Relaxed structures: amorphous SiO2/HfO2 with an oxide layer of 75% Mo and 25% Ga

Each slab has the added oxide between SiO2 below and HfO2 above. Learned potentials melted, quenched and relaxed it. DFT then relaxed only its middle, for up to 12 steps.

A slab (Ga2Hf24Mo6O117Si24), relaxed in r2SCAN:
173
Lattice="10.5 0 0 0 10.5 0 0 0 30" pbc="T T F"
O 4.412 6.795 5.146
O 7.144 5.593 5.247
O 6.762 8.245 5.285
O 9.366 8.758 5.294
O 7.743 0.365 5.479
O 1.712 7.989 5.476
O 9.973 4.476 5.728
O 1.966 5.513 5.682
Si 6.051 6.814 5.661
Si 2.872 6.86 5.866
Si 7.913 9.271 5.874
O 7.751 3.126 6.024
Si 8.308 4.665 6.051
Si 0.274 8.526 6.114
O 5.55 1.588 6.155
Si 7.18 1.645 6.355
Si 0.908 4.649 6.587
O 0.64 10.018 6.605
O 3.124 0.401 6.706
O 1.903 3.441 7.11
Si 4.538 0.977 7.273
O 5.881 6.712 7.272
O 10.245 7.582 7.313
O 8.402 5.485 7.448
O 3.268 7.054 7.444
O 7.734 9.245 7.523
Si 1.796 0.036 7.576
O 4.245 4.676 7.648
O 7.498 1.3 7.933
O 0.429 5.288 8.02
Si 4.544 6.226 8.03
Si 3.195 3.532 8.122
Si 9.655 6.299 8.098
O 5.365 10.351 8.123
O 4.045 2.17 8.231
O 1.057 1.199 8.47
Si 6.973 10.341 8.482
O 2.264 9.379 8.621
O 2.27 3.444 9.496
O 4.674 6.675 9.564
O 9.157 6.692 9.564
Si 1.412 2.088 9.892
O 7.148 9.713 9.884
Si 2.269 9.256 10.268
O 6.798 5.621 10.539
O 10.418 1.935 10.573
O 0.909 10.025 10.739
Si 8.226 6.343 10.844
Si 5.271 6.03 10.925
O 1.991 7.77 10.922
O 3.701 9.7 10.948
O 2.333 1.705 11.247
O 4.138 4.872 11.198
Si 10.32 0.527 11.434
Si 7.603 9.361 11.369
O 8.877 10.32 11.544
O 8 7.795 11.554
O 1.292 4.717 11.655
O 9.041 5.19 11.665
Si 2.844 4.808 12.161
O 5.389 6.929 12.236
O 6.273 9.766 12.17
Si 4.678 10.04 12.259
Si 10.441 5.212 12.448
O 4.508 1.147 12.508
Si 1.597 7.518 12.479
Si 3.079 1.906 12.688
O 0.181 6.803 12.7
O 2.779 6.345 12.942
O 0.192 0.787 12.953
O 3.133 3.502 13.06
O 1.624 8.763 13.462
O 4.219 9.169 13.546
Ga 4.386 7.392 13.629
O 10.377 4.474 13.883
O 2.513 1.242 14.084
Hf 0.951 10.358 14.473
O 7.813 10.367 14.522
O 5.64 4.533 14.696
O 7.67 2.676 14.767
O 8.268 5.683 15.074
O 10.1 1.274 15.439
O 4.18 6.802 15.365
Mo 9.837 5.266 15.543
O 1.449 5.872 15.475
O 10.073 9.104 15.46
Mo 8.359 1.038 15.591
O 4.683 2.243 15.688
Mo 6.243 3.336 15.719
O 2.102 0.034 16.207
Mo 3.003 1.614 16.235
O 1.91 2.886 16.278
Mo 2.832 6.29 16.445
O 9.687 3.996 16.642
O 9.981 6.816 16.747
O 7.552 7.985 16.677
O 6.95 1.514 16.843
Mo 9.185 8.449 16.881
O 6.769 4.183 17.181
O 8.707 10.459 17.249
O 3.164 4.925 17.536
O 2.403 7.624 17.492
O 3.417 1.399 18.005
Hf 7.534 0.858 18.73
O 9.138 8.538 18.763
O 8.742 2.557 18.876
O 0.762 5.902 19.048
O 6.189 2.401 19.116
O 8.531 5.901 19.073
O 6.043 5.956 19.11
O 0.96 9.428 19.069
O 6.487 9.492 19.148
O 1.201 2.447 19.223
Hf 7.47 4.158 19.237
Hf 2.044 4.402 19.335
Hf 2.201 0.492 19.431
Hf 7.356 7.557 19.409
Ga 2.027 7.766 19.421
O 3.374 9.125 19.671
O 3.088 6.321 19.97
O 8.961 0.523 20.278
O 3.762 3.932 20.298
Hf 10.066 2.382 20.475
Hf 4.829 5.766 20.632
Hf 9.958 5.913 20.582
Hf 10.039 9.327 20.559
Hf 5.048 9.599 20.618
O 3.722 0.847 20.689
Hf 5.008 2.388 20.674
O 8.929 4.109 20.781
O 0.877 7.677 21.03
O 5.873 7.681 21.015
O 8.69 7.678 20.965
O 0.902 0.618 21.067
O 6.235 0.713 21.131
O 0.94 4.247 21.067
O 6.222 4.168 21.063
O 4.996 2.427 22.742
O 10.25 2.426 22.718
O 4.995 5.927 22.741
O 10.248 5.925 22.718
O 4.995 9.426 22.742
O 10.248 9.425 22.718
O 2.278 2.419 22.927
O 7.523 2.429 22.926
O 2.276 5.921 22.925
O 7.522 5.926 22.926
O 2.277 9.422 22.928
O 7.52 9.427 22.928
Hf 1.163 0.671 23.206
Hf 6.407 0.677 23.223
Hf 1.163 4.17 23.203
Hf 6.407 4.176 23.224
Hf 1.162 7.672 23.203
Hf 6.407 7.675 23.224
Hf 3.743 2.42 24.325
Hf 9 2.426 24.306
Hf 3.742 5.921 24.323
Hf 9 5.925 24.306
Hf 3.743 9.42 24.325
Hf 8.999 9.425 24.306
O 2.595 0.67 24.746
O 5.038 0.674 24.698
O 7.852 0.678 24.741
O 10.29 0.675 24.674
O 2.595 4.171 24.741
O 5.038 4.174 24.699
O 7.853 4.177 24.742
O 10.293 4.172 24.674
O 2.595 7.67 24.741
O 5.038 7.672 24.698
O 7.853 7.675 24.74
O 10.292 7.676 24.673

A slab (Ga2Hf24Mo6O117Si24), relaxed in r2SCAN:
173
Lattice="10.5 0 0 0 10.5 0 0 0 30" pbc="T T F"
O 4.008 6.889 5.107
O 0.987 2.714 5.245
O 1.86 5.415 5.233
O 1.375 8.033 5.291
O 0.278 0.039 5.438
O 5.607 4.732 5.477
O 6.736 7.254 5.492
O 9.162 8.438 5.645
Si 2.464 6.873 5.704
O 5.872 1.86 5.828
Si 5.41 6.345 5.801
Si 0.933 4.253 5.867
Si 0.179 8.973 5.944
O 9.908 4.815 5.972
Si 1.073 1.298 6.097
O 6.916 9.828 6.091
O 2.594 0.757 6.318
Si 6.163 3.413 6.295
O 7.766 3.491 6.313
Si 7.649 8.38 6.283
Si 6.219 0.589 6.825
Si 8.824 4.387 7.113
O 2.664 7.051 7.324
O 1.383 4.031 7.396
O 5.21 6.527 7.4
O 4.829 0.07 7.521
O 0.377 8.959 7.543
O 0.527 1.597 7.627
Si 3.307 0.58 7.773
O 5.564 3.476 7.795
O 8.032 5.595 7.793
O 7.292 1.156 7.937
O 7.77 8.082 7.893
Si 3.836 6.4 8.251
O 3.392 2.081 8.395
Si 0.557 3.048 8.375
O 9.531 3.603 8.353
O 3.46 4.846 8.373
Si 4.21 3.451 8.659
O 2.446 10.055 8.735
Si 7.967 6.795 8.859
Si 1.093 9.22 8.979
Si 7.544 1.098 9.559
O 9.364 6.791 9.675
O 4.112 7.111 9.66
O 1.242 7.8 9.748
O 9.072 1.48 9.886
O 0.874 2.814 9.922
O 6.753 6.66 9.922
O 7.22 10.098 10.14
O 4.409 3.533 10.246
O 0.383 10.053 10.211
O 6.66 2.121 10.478
Si 0.167 6.951 10.619
Si 9.943 2.561 10.73
Si 5.364 6.997 10.696
O 9.235 3.947 10.989
O 1.053 5.661 11.049
O 5.505 8.478 11.37
Si 6.683 9.599 11.597
O 2.708 0.691 11.655
Si 4.372 4.178 11.698
O 4.976 5.721 11.676
Mo 1.081 0.276 11.812
O 10.13 7.576 12.037
O 10.486 1.764 12.074
Si 6.565 2.128 12.124
O 2.862 4.216 12.344
O 6.32 0.485 12.432
O 7.826 8.73 12.367
Si 1.474 5.091 12.51
O 5.309 3.148 12.572
Ga 8.887 4.297 12.73
O 8.134 5.985 12.805
Si 8.723 7.466 12.846
O 7.841 2.728 12.895
O 0.968 9.781 13.181
O 0.218 4.5 13.301
O 2.144 6.412 13.376
O 4.577 7.655 13.739
Mo 3.531 6.626 14.534
O 8.854 7.807 14.511
O 4.594 5.154 14.912
O 7.215 4.278 14.952
O 6.507 9.475 15.017
O 5.696 1.959 15.051
Mo 5.738 3.711 15.502
Ga 5.42 0.308 15.757
O 2.005 5.357 15.789
Mo 7.842 8.605 15.808
O 3.27 7.621 16.018
O 3.713 10.11 15.992
O 3.556 3.066 16.309
O 8.849 9.702 16.582
Mo 2.322 4.11 16.928
O 7.133 7.488 17.078
O 5.96 3.848 17.24
Mo 2.792 9.14 17.217
O 6.047 0.246 17.416
O 0.842 3.256 17.413
O 1.594 10.41 17.568
O 1.538 7.847 17.73
O 3.928 9.058 18.636
O 2.637 4.729 18.651
O 7.639 5.374 18.953
Hf 6.502 7.048 19.001
O 7.289 2.096 19.125
O 9.937 2.048 19.202
O 4.757 2.199 19.218
O 5.054 5.647 19.172
O 9.734 9.045 19.186
Hf 0.467 0.289 19.32
Hf 6.035 0.502 19.288
O 10.458 5.552 19.349
Hf 6.211 3.807 19.36
Hf 0.838 3.615 19.529
Hf 0.653 7.504 19.505
O 6.714 9.027 19.466
O 1.894 1.703 19.751
O 1.657 9.404 20.239
O 2.349 7.043 20.464
Hf 3.611 5.5 20.611
Hf 8.596 2.052 20.725
Hf 3.521 2.196 20.743
Hf 8.817 5.484 20.663
O 7.585 7.141 20.735
Hf 3.494 8.86 20.734
Hf 8.41 9.069 20.748
O 7.426 0.369 20.949
O 7.544 3.843 20.948
O 4.475 0.221 20.985
O 2.311 3.905 20.954
O 4.873 3.836 21.138
O 9.976 0.31 21.162
O 10.064 3.726 21.169
O 4.756 7.31 21.162
O 10.01 7.341 21.214
O 3.607 2.033 22.835
O 8.857 2.036 22.824
O 3.607 5.532 22.835
O 8.861 5.538 22.821
O 3.603 9.04 22.835
O 8.857 9.047 22.821
O 0.889 2.037 23.026
O 6.135 2.034 23.029
O 0.889 5.535 23.023
O 6.135 5.537 23.021
O 0.886 9.039 23.028
O 6.133 9.037 23.022
Hf 5.018 0.286 23.318
Hf 10.272 0.289 23.308
Hf 5.021 3.785 23.315
Hf 10.274 3.785 23.306
Hf 5.02 7.286 23.316
Hf 10.276 7.287 23.304
Hf 2.358 2.034 24.421
Hf 7.612 2.035 24.411
Hf 2.357 5.532 24.419
Hf 7.611 5.537 24.406
Hf 2.356 9.036 24.422
Hf 7.61 9.038 24.407
O 1.211 0.287 24.842
O 3.654 0.285 24.797
O 6.465 0.284 24.84
O 8.906 0.289 24.784
O 1.21 3.786 24.842
O 3.655 3.782 24.791
O 6.465 3.79 24.837
O 8.905 3.788 24.777
O 1.213 7.284 24.837
O 3.655 7.285 24.791
O 6.466 7.288 24.835
O 8.908 7.289 24.774

A slab (Ga2Hf24Mo6O117Si24), relaxed in r2SCAN:
173
Lattice="10.5 0 0 0 10.5 0 0 0 30" pbc="T T F"
O 7.545 0.778 5.058
O 10.329 0.141 5.174
O 1.851 8.677 5.286
O 4.796 1.503 5.402
O 2.401 5.958 5.504
O 2.276 0.732 5.552
O 6.737 3.185 5.57
Si 8.825 0.057 5.787
Si 6.364 1.635 5.815
O 4.416 7.71 5.787
O 8.548 8.969 5.782
Si 2.773 7.508 5.94
Si 1.202 10.078 5.88
O 6.147 5.694 5.982
O 2.776 3.269 6.062
Si 3.366 1.736 6.169
O 0.393 4.509 6.518
Si 2.027 4.667 6.472
Si 6.69 4.343 6.683
O 9.346 6.672 6.723
Si 5.548 6.995 6.744
Si 8.456 7.984 7.048
O 8.212 4.478 7.226
O 8.913 0.657 7.319
Si 9.656 5.201 7.334
O 6.854 7.806 7.256
O 6.475 1.238 7.398
O 2.497 7.604 7.539
O 0.888 9.844 7.47
O 3.584 1.217 7.685
O 5.593 3.934 7.825
O 2.55 5.073 7.96
O 4.798 6.534 8.104
Si 7.773 1.135 8.381
Si 3.217 6.475 8.45
O 9.142 8.653 8.352
Si 0.05 9.358 8.772
O 10.115 5.268 8.881
O 8.42 2.443 9.142
Si 3.59 1.701 9.215
O 3.44 3.333 9.345
Si 5.078 3.474 9.3
O 7.379 0.109 9.555
O 10.418 0.256 9.574
O 5.197 1.848 9.669
O 2.482 0.91 10.021
O 3.026 6.685 9.998
O 0.478 8.37 10.027
O 5.606 4.386 10.522
Si 10.034 5.402 10.502
Si 0.982 0.887 10.648
Si 9.225 2.602 10.566
O 0.339 2.386 10.665
O 9.145 6.693 10.887
Si 7.834 0.063 11.102
O 9.142 4.144 11.067
O 5.298 8.021 11.123
O 1.006 5.557 11.221
Si 9.84 8.113 11.249
O 8.71 9.254 11.265
O 8.503 1.495 11.54
Si 2.453 6.316 11.454
O 0.988 0.144 12.037
Si 5.056 4.715 11.998
O 3.75 10.139 12.009
O 3.541 5.216 12.087
O 6.585 10.363 12.136
Mo 5.132 9.205 12.305
O 2.57 7.613 12.388
O 6.185 5.793 12.574
O 10.468 8.059 12.705
Ga 1.469 9.075 12.838
O 5.276 3.475 13.058
O 4.963 8.547 14.074
O 3.29 2.215 14.239
O 5.626 1.122 14.31
Si 4.852 2.581 14.324
Mo 6.84 5.821 14.277
O 7.778 7.185 14.42
O 1.953 9.643 14.518
O 0.713 2.386 14.722
O 7.936 4.441 14.711
O 8.464 1.634 15.03
Ga 3.491 9.008 14.994
O 0.241 5.025 15.053
Hf 9.598 3.298 15.273
O 5.346 5.93 15.298
O 7.399 9.548 15.295
Mo 7.018 0.66 15.436
Si 2.172 2.431 15.368
O 2.231 6.981 15.354
O 5.228 3.242 15.758
O 2.476 3.941 16.037
Mo 1.515 5.653 16.141
O 2.351 1.345 16.589
O 4.036 9.841 16.614
Hf 4.851 4.821 16.937
O 6.567 0.947 17.131
O 9.985 2.984 17.198
O 3.186 5.862 17.496
O 0.431 6.123 17.497
O 6.468 5.674 17.623
O 10.139 0.135 17.669
Mo 3.275 0.36 17.887
Mo 10.165 1.608 18.452
O 4.275 1.678 18.543
O 2.179 9.73 18.79
O 1.408 1.703 18.995
O 8.358 1.712 19.032
O 7.925 9.557 18.956
O 4.911 9.848 19.047
Hf 6.609 0.477 19.134
O 4.723 4.539 19.147
O 1.406 4.318 19.231
O 8.457 4.366 19.182
Hf 10.2 5.519 19.378
Hf 2.899 5.71 19.503
Hf 6.926 5.744 19.503
O 8.718 6.859 19.721
O 1.079 6.851 20.048
O 3.457 7.466 20.198
O 6.43 2.033 20.523
O 6.381 7.415 20.464
O 10.119 2.004 20.574
Hf 8.271 8.619 20.588
Hf 1.56 8.741 20.569
Hf 1.451 2.963 20.749
Hf 8.309 3.046 20.688
Hf 4.736 3.137 20.704
Hf 4.862 8.761 20.702
O 3.173 2.044 20.986
O 10.181 9.395 20.988
O 6.654 4.51 21.142
O 10.121 4.512 21.18
O 3.135 4.599 21.197
O 6.652 9.908 21.161
O 3.133 9.771 21.273
O 1.386 3.353 22.822
O 4.888 3.353 22.819
O 8.39 3.355 22.817
O 1.379 8.605 22.814
O 4.889 8.603 22.814
O 8.399 8.605 22.814
O 1.387 0.632 23.009
O 4.888 0.628 23.01
O 8.39 0.631 23.006
O 1.385 5.879 23.01
O 4.886 5.878 23.011
O 8.387 5.881 23.006
Hf 3.134 4.764 23.304
Hf 6.637 4.765 23.301
Hf 10.135 4.762 23.302
Hf 3.135 10.018 23.297
Hf 6.64 10.016 23.296
Hf 10.138 10.013 23.299
Hf 1.387 2.098 24.404
Hf 4.888 2.1 24.401
Hf 8.39 2.098 24.399
Hf 1.384 7.352 24.398
Hf 4.887 7.351 24.398
Hf 8.389 7.351 24.397
O 10.137 0.947 24.827
O 3.137 0.952 24.825
O 6.639 0.951 24.824
O 3.137 3.393 24.777
O 6.639 3.393 24.772
O 10.133 3.39 24.775
O 3.135 6.204 24.826
O 6.637 6.203 24.824
O 10.134 6.199 24.826
O 3.133 8.644 24.765
O 6.64 8.643 24.766
O 10.138 8.642 24.777

A slab (Ga2Hf24Mo6O117Si24), relaxed in r2SCAN:
173
Lattice="10.5 0 0 0 10.5 0 0 0 30" pbc="T T F"
O 6.318 6.711 5.142
O 3.939 5.173 5.165
O 8.316 8.392 5.321
O 1.421 1.264 5.396
O 9.181 1.003 5.462
O 1.202 4.577 5.46
O 3.978 0.631 5.597
O 5.67 9.144 5.629
O 0.269 9.429 5.597
O 8.992 4.563 5.659
O 10.44 6.802 5.668
O 6.534 1.057 5.821
Si 5.37 5.598 5.834
Si 6.825 8.054 5.903
Si 0.126 0.5 5.979
O 6.305 4.277 5.99
Si 9.786 8.22 6.027
Si 2.709 4.539 6.053
Si 10.389 5.257 6.141
Si 5.329 0.082 6.271
Si 2.78 1.459 6.265
O 3.137 3.019 6.35
Si 7.97 1.132 6.543
Si 7.769 4.099 6.648
O 8.038 2.604 7.179
O 4.993 6.322 7.234
O 2.613 5.385 7.437
O 7.034 8.044 7.532
O 0.086 0.824 7.592
O 9.595 8.329 7.642
O 8.042 10.459 7.655
O 2.591 0.856 7.766
O 10.423 5.112 7.775
O 5.168 0.045 7.894
O 7.86 4.992 7.998
Si 8.206 8.943 8.221
Si 3.793 6.082 8.277
Si 1.27 0.757 8.693
Si 9.235 4.966 8.867
O 3.052 7.275 9.038
O 4.614 5.15 9.324
O 1.094 9.795 9.463
Si 5.05 10.499 9.547
O 8.459 8.922 9.753
O 1.299 1.802 9.915
O 9.341 3.733 9.854
O 9.065 6.27 9.89
O 4.117 9.275 9.997
O 4.478 1.429 10.121
O 6.373 10.104 10.444
Si 3.435 7.907 10.489
O 9.324 1.313 10.738
Si 8.871 7.664 10.676
Si 4.567 5.167 10.932
Si 0.933 9.206 10.988
Si 9.164 2.873 11.197
O 3.638 3.86 11.219
Si 0.417 1.427 11.253
O 4.113 6.674 11.315
O 10.263 8.143 11.305
Si 4.093 2.315 11.442
O 2.227 8.366 11.419
O 7.61 7.851 11.699
O 5.943 4.905 11.756
Si 6.709 9.233 11.797
O 0.775 0.019 11.929
O 0.095 2.825 12.051
O 7.925 3.277 12.09
O 2.892 1.658 12.294
O 5.425 2.414 12.406
Si 6.464 3.636 12.62
O 5.361 8.692 12.605
O 7.124 10.224 13.027
O 4.109 0.113 13.901
Mo 2.774 1.441 14.228
O 2.184 3.361 14.191
O 6.616 3.964 14.21
Mo 5.656 9.648 14.226
O 1.336 0.652 14.543
O 0.448 5.431 15.124
O 4.807 8.432 15.249
O 7.132 8.972 15.307
O 5.98 0.772 15.392
O 7.248 6.308 15.533
Mo 1.327 4.088 15.62
O 3.478 1.771 15.823
Mo 6.718 4.699 15.922
O 9.044 0.483 16.298
O 0.216 2.878 16.266
Ga 8.747 9.238 16.258
O 10.473 8.505 16.366
O 5.296 3.448 16.548
O 2.63 7.826 16.802
Hf 6.033 7.779 16.793
Mo 5.361 1.493 16.907
O 7.94 4.051 16.939
O 2.53 4.576 16.906
O 5.423 5.794 17.009
O 1.643 0.016 17.246
Hf 10.448 1.13 17.46
O 7.898 8.176 17.531
Mo 1.336 8.562 17.572
O 4.445 0.221 17.719
O 6.794 1.587 17.838
Hf 4.158 4.464 18.049
O 5.276 8.385 18.475
O 1.393 2.153 18.706
O 4.171 2.546 18.765
O 0.736 7.19 18.755
O 9.358 2.207 18.896
O 10.054 9.962 18.866
Hf 2.766 0.754 19.013
O 8.594 5.791 19.082
O 2.233 9.279 19.229
Hf 8.16 3.905 19.34
O 6.078 4.418 19.401
O 3.548 5.853 19.375
Hf 8.437 7.718 19.476
Ga 8.372 0.747 19.825
O 7.36 9.746 19.853
O 7.193 2.181 20.32
Hf 1.685 6.205 20.286
Hf 5.505 9.16 20.318
O 6.753 7.313 20.455
O 4.55 0.57 20.61
Hf 0.44 2.545 20.576
Hf 5.314 2.505 20.563
O 1.404 4.259 20.573
Hf 5.249 5.984 20.673
Hf 0.656 9.44 20.704
O 1.735 0.799 20.791
O 9.275 3.86 20.967
O 9.576 8.041 21.012
O 9.647 0.723 21.132
O 4.324 7.705 21.108
O 4.368 4.167 21.193
O 1.684 7.801 21.302
O 0.253 2.445 22.727
O 5.504 2.446 22.73
O 0.254 5.955 22.725
O 5.504 5.951 22.729
O 0.256 9.452 22.726
O 5.504 9.452 22.729
O 2.977 2.455 22.923
O 8.226 2.456 22.923
O 2.977 5.955 22.924
O 8.225 5.955 22.921
O 2.977 9.454 22.922
O 8.228 9.453 22.922
Hf 4.092 0.704 23.212
Hf 9.342 0.705 23.21
Hf 4.091 4.205 23.216
Hf 9.34 4.206 23.212
Hf 4.092 7.706 23.213
Hf 9.342 7.705 23.21
Hf 1.506 2.452 24.312
Hf 6.756 2.452 24.314
Hf 1.505 5.954 24.311
Hf 6.757 5.954 24.314
Hf 1.506 9.453 24.311
Hf 6.758 9.453 24.313
O 0.213 0.704 24.683
O 2.653 0.704 24.736
O 5.464 0.705 24.685
O 7.905 0.703 24.736
O 0.213 4.206 24.681
O 2.654 4.204 24.739
O 5.463 4.204 24.687
O 7.904 4.205 24.739
O 0.212 7.706 24.683
O 2.654 7.703 24.737
O 5.463 7.708 24.685
O 7.905 7.702 24.738

A slab (Ga2Hf24Mo6O117Si24), relaxed in r2SCAN:
173
Lattice="10.5 0 0 0 10.5 0 0 0 30" pbc="T T F"
O 1.486 5.811 5.066
O 2.027 2.975 5.322
O 1.448 0.438 5.36
O 0.643 8.482 5.423
O 9.312 0.175 5.741
O 3.98 1.221 5.737
O 10.128 4.132 5.819
Si 1.259 4.335 5.779
O 6.756 0.891 5.903
Si 1.515 7.2 5.975
O 5.111 9.277 5.984
Si 0.287 9.986 5.982
Si 2.407 1.551 6.056
O 3.102 7.544 6.189
Si 5.26 0.381 6.308
Si 8.188 0.898 6.715
Si 4.492 8.036 6.867
O 8.543 2.497 7.042
O 7.865 5.227 6.996
Si 9.067 4.085 7.074
O 5.612 6.841 7.063
O 1.867 4.511 7.283
O 0.76 6.857 7.381
O 0.387 9.993 7.605
O 2.063 1.444 7.686
O 5.217 0.581 7.909
Si 6.961 6.324 7.861
O 8.077 10.421 8.06
Si 0.943 5.465 8.203
O 10.018 4.666 8.325
O 7.754 7.709 8.294
O 4.125 8.691 8.324
Si 0.948 0.635 8.606
Si 7.74 9.161 9.028
Si 4.861 9.972 9.017
O 10.281 1.622 9.073
O 6.432 5.586 9.194
O 1.623 5.638 9.637
O 6.255 9.411 9.644
O 1.593 10.443 9.907
O 4.104 0.195 10.248
O 8.813 9.104 10.231
O 7.983 2.223 10.304
Si 9.594 1.973 10.49
O 4.088 5.834 10.489
Si 5.647 5.414 10.582
Si 2.688 0.407 10.988
O 10.196 3.393 10.956
O 5.914 3.875 11.049
Si 2.525 5.725 10.973
O 9.822 0.669 11.498
Si 7.173 2.959 11.514
O 2.391 1.857 11.588
O 6.339 6.426 11.693
Si 9.255 9.629 11.698
O 1.896 6.974 11.816
O 2.516 4.413 11.906
O 8.215 3.879 12.345
O 2.672 9.865 12.261
Si 9.87 4.133 12.445
O 10.203 5.749 12.377
O 10.235 8.493 12.354
O 6.633 1.76 12.453
O 7.907 9.816 12.616
Si 2.07 3.059 12.661
O 4.287 7.548 12.719
Si 0.559 7.103 12.779
O 0.552 3.215 13.16
O 5.359 10.22 13.206
Si 6.881 0.387 13.259
Mo 3.923 9.142 13.382
Mo 5.946 6.59 13.522
O 2.939 2.768 13.998
O 5.13 5.206 13.967
O 7.683 6.3 14.161
O 9.36 4.393 14.316
O 1.002 7.152 14.343
O 7.226 0.665 14.785
O 5.639 7.872 14.78
O 3.128 9.148 14.871
O 7.046 3.639 15.414
Mo 8.175 4.974 15.397
O 9.9 0.855 15.835
O 4.695 1.917 15.873
Ga 6.485 1.891 15.857
Mo 3.104 2.896 15.89
O 1.13 3.646 15.861
Ga 1.741 7.434 16.015
O 3.668 7.095 16.334
O 3.728 4.364 16.401
O 6.738 6.063 16.591
O 9.379 5.061 16.785
Mo 5.336 7.209 16.893
Si 0.473 4.553 16.968
O 1.378 8.83 17.086
O 1.354 5.916 17.17
Mo 9.151 0.553 17.304
O 7.615 1.758 17.323
O 2.409 1.992 17.271
O 8.509 9.435 17.306
O 5.844 8.82 17.365
O 0.415 3.941 18.52
O 0.082 0.656 18.552
O 5.185 6.653 18.634
O 5.641 3.828 19.048
Hf 1.552 9.019 19.005
O 5.674 0.489 19.062
O 0.252 7.325 19.118
O 2.801 7.418 19.142
O 2.699 0.287 19.227
Hf 1.774 2.153 19.214
O 2.808 3.941 19.234
O 8.141 3.914 19.155
O 7.823 7.363 19.196
Hf 6.983 9.308 19.174
O 8.174 0.479 19.305
Hf 6.851 5.522 19.442
Hf 1.612 5.726 19.368
Hf 6.82 2.179 19.474
O 5.458 8.922 20.429
Hf 4.235 0.308 20.567
O 0.218 2.208 20.606
Hf 4.284 3.868 20.62
Hf 9.515 3.888 20.609
Hf 4.191 7.351 20.634
Hf 9.407 7.417 20.565
O 0.177 9.292 20.579
Hf 9.611 0.448 20.683
O 0.183 5.513 20.777
O 5.408 2.124 20.929
O 5.471 5.64 20.901
O 2.925 2.099 20.997
O 8.168 9.16 21.029
O 8.159 2.202 21.105
O 8.169 5.633 21.065
O 2.902 5.673 21.064
O 3.007 9.084 21.115
O 4.072 0.383 22.734
O 9.319 0.393 22.722
O 4.076 3.886 22.732
O 9.321 3.89 22.725
O 4.076 7.378 22.737
O 9.323 7.387 22.726
O 1.545 0.379 22.918
O 6.792 0.394 22.926
O 1.546 3.878 22.92
O 6.794 3.895 22.931
O 1.55 7.377 22.925
O 6.794 7.39 22.929
Hf 2.662 2.13 23.211
Hf 7.907 2.143 23.21
Hf 2.664 5.626 23.215
Hf 7.909 5.642 23.215
Hf 2.662 9.129 23.216
Hf 7.907 9.142 23.209
Hf 0.072 0.381 24.306
Hf 5.324 0.388 24.319
Hf 0.073 3.879 24.309
Hf 5.323 3.888 24.321
Hf 0.074 7.379 24.31
Hf 5.325 7.386 24.324
O 1.221 2.127 24.733
O 4.029 2.138 24.688
O 6.472 2.14 24.741
O 9.28 2.138 24.682
O 1.218 5.626 24.734
O 4.026 5.63 24.697
O 6.471 5.642 24.747
O 9.278 5.637 24.688
O 1.217 9.128 24.733
O 4.026 9.136 24.695
O 6.469 9.14 24.738
O 9.276 9.142 24.68
